Relaxed structures: P63mc CdSe(10-10) on Fm-3m BaTe(100)

5 cells of CdSe(10-10) on 6 of BaTe(100), with [0001] along [001]; the film is strained by −0.4% and −2.7% in the plane and +1.8% along its normal. The learned potential PET-MAD placed the film on the substrate, for up to three pairs of terminations. DFT then relaxed up to 6 Å on each side of the interface, with the rest of the substrate held and the rest of the film rigid, and the same atoms of each slab alone.

The interface (36 Ba, 60 Cd, 60 Se and 36 Te atoms), relaxed in r2SCAN+rVV10:
192
Lattice="4.9642 4.9642 0 -14.8927 14.8927 0 0 0 56" pbc="T T F"
Te 0.005 0.005 7.486
Te -4.959 4.969 7.486
Te 0.005 4.969 7.486
Te -9.924 9.933 7.486
Te -4.959 9.933 7.486
Te -9.924 14.898 7.486
Ba -2.476 2.485 7.565
Ba -7.44 7.449 7.565
Ba -2.476 7.449 7.565
Ba -12.404 12.414 7.565
Ba -7.44 12.414 7.565
Ba -12.404 17.378 7.565
Ba 0.007 0.006 10.967
Te -2.478 2.489 10.987
Te 2.486 2.489 10.987
Ba -4.958 4.97 10.967
Ba 0.007 4.97 10.967
Te -7.442 7.453 10.987
Te -2.478 7.453 10.987
Ba -9.922 9.934 10.967
Ba -4.958 9.934 10.967
Te -12.407 12.417 10.987
Te -7.442 12.417 10.987
Ba -9.922 14.898 10.967
Te 0 0 14.489
Ba -2.482 2.482 14.489
Ba 2.482 2.482 14.489
Te -4.964 4.964 14.489
Te 0 4.964 14.489
Ba -7.446 7.446 14.489
Ba -2.482 7.446 14.489
Te -9.928 9.928 14.489
Te -4.964 9.928 14.489
Ba -12.411 12.411 14.489
Ba -7.446 12.411 14.489
Te -9.928 14.893 14.489
Ba 0 0 17.999
Te -2.482 2.482 17.999
Te 2.482 2.482 17.999
Ba -4.964 4.964 17.999
Ba 0 4.964 17.999
Te -7.446 7.446 17.999
Te -2.482 7.446 17.999
Ba -9.928 9.928 17.999
Ba -4.964 9.928 17.999
Te -12.411 12.411 17.999
Te -7.446 12.411 17.999
Ba -9.928 14.893 17.999
Ba -2.446 7.479 21.448
Te -0.026 4.92 21.516
Te -4.92 5.005 21.475
Ba 2.464 7.41 21.488
Te -5.005 9.898 21.516
Ba -2.515 12.388 21.488
Ba -7.421 12.454 21.511
Te -9.977 14.84 21.517
Ba -7.489 17.329 21.497
Ba -12.364 17.397 21.512
Te -9.886 9.967 21.551
Te -14.851 14.932 21.553
Te 2.318 7.318 24.882
Te -2.604 12.238 24.882
Te -7.629 17.184 24.868
Ba -0.089 4.854 24.973
Ba -4.881 5.04 24.956
Te -2.329 7.591 24.967
Ba -5.067 9.831 24.972
Ba -10.097 14.716 24.977
Ba -9.838 10.014 25.108
Te -7.313 12.58 25.136
Ba -14.799 14.977 25.113
Te -12.232 17.501 25.139
Cd -2.201 7.713 27.811
Se -0.729 3.152 27.893
Se -6.755 9.186 27.894
Se -10.01 11.922 27.852
Cd -7.943 13.536 27.854
Se -12.882 14.795 27.852
Cd -11.27 16.863 27.856
Se -4.033 5.876 28.005
Cd 0.943 4.819 28.849
Cd -5.088 10.859 28.85
Se -8.98 15.825 28.962
Cd -2.853 3.923 29.233
Cd -5.984 7.061 29.232
Se 0.044 7.186 29.239
Se -2.722 9.958 29.24
Cd -12.071 12.734 29.241
Cd 0.232 1.129 29.268
Cd -8.784 10.142 29.266
Se 3.344 4.126 29.363
Se -5.789 13.257 29.364
Cd -9.406 15.394 31.594
Se -2.315 4.595 31.742
Se -5.309 7.59 31.743
Cd -3.42 9.433 31.75
Se -11.298 13.5 31.688
Se 0.684 1.658 31.788
Cd 2.552 3.494 31.804
Cd -0.475 6.487 31.75
Se -8.248 10.587 31.787
Cd -6.415 12.458 31.805
Cd -1.446 2.502 33.049
Cd -4.424 5.48 33.049
Cd -7.403 8.459 33.049
Cd -10.382 11.437 33.049
Cd -13.36 14.416 33.049
Se 1.652 5.602 33.067
Se -1.327 8.581 33.067
Se -4.305 11.559 33.067
Se -7.284 14.537 33.067
Se -10.262 17.516 33.067
Se -0.829 3.118 35.543
Se -3.807 6.097 35.543
Se -6.786 9.076 35.543
Se -9.764 12.054 35.543
Se -12.743 15.033 35.543
Cd 1.035 4.986 35.561
Cd -1.943 7.964 35.561
Cd -4.922 10.943 35.561
Cd -7.901 13.921 35.561
Cd -10.879 16.9 35.561
Cd 0.043 1.012 36.863
Cd -2.935 3.991 36.863
Se 3.141 4.113 36.881
Cd -5.914 6.969 36.863
Se 0.163 7.091 36.881
Cd -8.892 9.948 36.863
Se -2.816 10.07 36.881
Cd -11.871 12.926 36.863
Se -5.795 13.048 36.881
Se -8.773 16.027 36.881
Se 0.661 1.629 39.357
Cd 2.524 3.496 39.375
Se -2.318 4.608 39.357
Cd -0.454 6.475 39.375
Se -5.297 7.586 39.357
Cd -3.433 9.453 39.375
Se -8.275 10.565 39.357
Cd -6.411 12.432 39.375
Se -11.254 13.543 39.357
Cd -9.39 15.41 39.375
Cd -1.446 2.502 40.677
Cd -4.424 5.48 40.677
Se 1.652 5.602 40.695
Cd -7.403 8.459 40.677
Se -1.327 8.581 40.695
Cd -10.382 11.437 40.677
Se -4.305 11.559 40.695
Cd -13.36 14.416 40.677
Se -7.284 14.537 40.695
Se -10.262 17.516 40.695
Se -0.829 3.118 43.171
Cd 1.035 4.986 43.189
Se -3.807 6.097 43.171
Cd -1.943 7.964 43.189
Se -6.786 9.076 43.171
Cd -4.922 10.943 43.189
Se -9.764 12.054 43.171
Cd -7.901 13.921 43.189
Se -12.743 15.033 43.171
Cd -10.879 16.9 43.189
Cd 0.007 0.975 44.427
Cd -2.971 3.953 44.427
Cd -5.95 6.932 44.427
Cd -8.928 9.91 44.427
Cd -11.907 12.889 44.427
Se 3.106 4.077 44.547
Se 0.127 7.056 44.547
Se -2.851 10.034 44.547
Se -5.83 13.013 44.547
Se -8.809 15.991 44.547
Se 0.62 1.591 46.933
Se -2.358 4.569 46.933
Se -5.337 7.548 46.933
Se -8.315 10.527 46.933
Se -11.294 13.505 46.933
Cd 2.532 3.502 47.105
Cd -0.447 6.481 47.105
Cd -3.426 9.459 47.105
Cd -6.404 12.438 47.105
Cd -9.383 15.416 47.105
Cd -1.813 2.135 47.642
Cd -4.791 5.113 47.642
Cd -7.77 8.091 47.642
Cd -10.748 11.07 47.642
Cd -13.727 14.049 47.642
Se 1.486 5.436 48.525
Se -1.492 8.414 48.525
Se -4.471 11.393 48.525
Se -7.449 14.371 48.525
Se -10.428 17.35 48.525

The strained slab of P63mc CdSe(10-10) alone (60 Cd and 60 Se atoms), relaxed in r2SCAN+rVV10:
120
Lattice="4.9642 4.9642 0 -14.8927 14.8927 0 0 0 34.56" pbc="T T F"
Se -0.99 2.956 6.875
Se -3.968 5.935 6.874
Se -6.948 8.913 6.875
Se -9.925 11.893 6.875
Se -12.904 14.87 6.875
Cd 0.674 4.62 7.76
Cd -2.305 7.599 7.761
Cd -5.283 10.577 7.759
Cd -8.261 13.556 7.758
Cd -11.24 16.535 7.759
Cd 0.055 1.022 8.293
Cd -2.924 4 8.293
Cd -5.902 6.98 8.294
Cd -8.882 9.957 8.293
Cd -11.859 12.937 8.293
Se 3.108 4.077 8.469
Se 0.129 7.056 8.47
Se -2.848 10.035 8.467
Se -5.829 13.012 8.47
Se -8.806 15.991 8.469
Se 0.631 1.597 10.851
Se -2.347 4.575 10.852
Se -5.326 7.555 10.852
Se -8.304 10.532 10.851
Se -11.282 13.511 10.852
Cd 2.493 3.46 10.973
Cd -0.485 6.438 10.973
Cd -3.463 9.418 10.972
Cd -6.443 12.395 10.973
Cd -9.42 15.374 10.973
Cd -1.439 2.505 12.21
Cd -4.418 5.483 12.21
Se 1.659 5.605 12.227
Cd -7.396 8.462 12.21
Se -1.32 8.584 12.227
Cd -10.375 11.44 12.21
Se -4.298 11.562 12.227
Cd -13.353 14.419 12.21
Se -7.277 14.541 12.227
Se -10.255 17.519 12.227
Se -0.822 3.122 14.703
Cd 1.042 4.989 14.722
Se -3.8 6.1 14.703
Cd -1.937 7.967 14.722
Se -6.779 9.079 14.703
Cd -4.915 10.946 14.722
Se -9.758 12.057 14.703
Cd -7.894 13.924 14.722
Se -12.736 15.036 14.703
Cd -10.872 16.903 14.722
Cd 0.05 1.015 16.024
Cd -2.928 3.994 16.024
Se 3.148 4.116 16.041
Cd -5.907 6.972 16.024
Se 0.169 7.094 16.041
Cd -8.885 9.951 16.024
Se -2.809 10.073 16.041
Cd -11.864 12.93 16.024
Se -5.788 13.051 16.041
Se -8.766 16.03 16.041
Se 0.667 1.632 18.517
Cd 2.531 3.499 18.536
Se -2.311 4.611 18.517
Cd -0.447 6.478 18.536
Se -5.29 7.589 18.517
Cd -3.426 9.456 18.536
Se -8.268 10.568 18.517
Cd -6.404 12.435 18.536
Se -11.247 13.546 18.517
Cd -9.383 15.414 18.536
Cd -1.439 2.505 19.838
Cd -4.418 5.483 19.838
Cd -7.396 8.462 19.838
Cd -10.375 11.44 19.838
Cd -13.353 14.419 19.838
Se 1.659 5.605 19.855
Se -1.32 8.584 19.855
Se -4.298 11.562 19.855
Se -7.277 14.541 19.855
Se -10.255 17.519 19.855
Se -0.822 3.122 22.331
Cd 1.042 4.989 22.35
Se -3.8 6.1 22.331
Cd -1.937 7.967 22.35
Se -6.779 9.079 22.331
Cd -4.915 10.946 22.35
Se -9.758 12.057 22.331
Cd -7.894 13.924 22.35
Se -12.736 15.036 22.331
Cd -10.872 16.903 22.35
Cd 0.014 0.978 23.587
Cd -2.964 3.956 23.587
Cd -5.943 6.935 23.587
Cd -8.921 9.913 23.587
Cd -11.9 12.892 23.587
Se 3.112 4.08 23.708
Se 0.134 7.059 23.708
Se -2.845 10.037 23.708
Se -5.823 13.016 23.708
Se -8.802 15.994 23.708
Se 0.627 1.594 26.093
Se -2.351 4.573 26.093
Se -5.33 7.551 26.093
Se -8.308 10.53 26.093
Se -11.287 13.508 26.093
Cd 2.538 3.505 26.265
Cd -0.44 6.484 26.265
Cd -3.419 9.462 26.265
Cd -6.397 12.441 26.265
Cd -9.376 15.419 26.265
Cd -1.806 2.138 26.802
Cd -4.785 5.116 26.802
Cd -7.763 8.095 26.802
Cd -10.742 11.073 26.802
Cd -13.72 14.052 26.802
Se 1.493 5.439 27.685
Se -1.485 8.418 27.685
Se -4.464 11.396 27.685
Se -7.442 14.375 27.685
Se -10.421 17.353 27.685
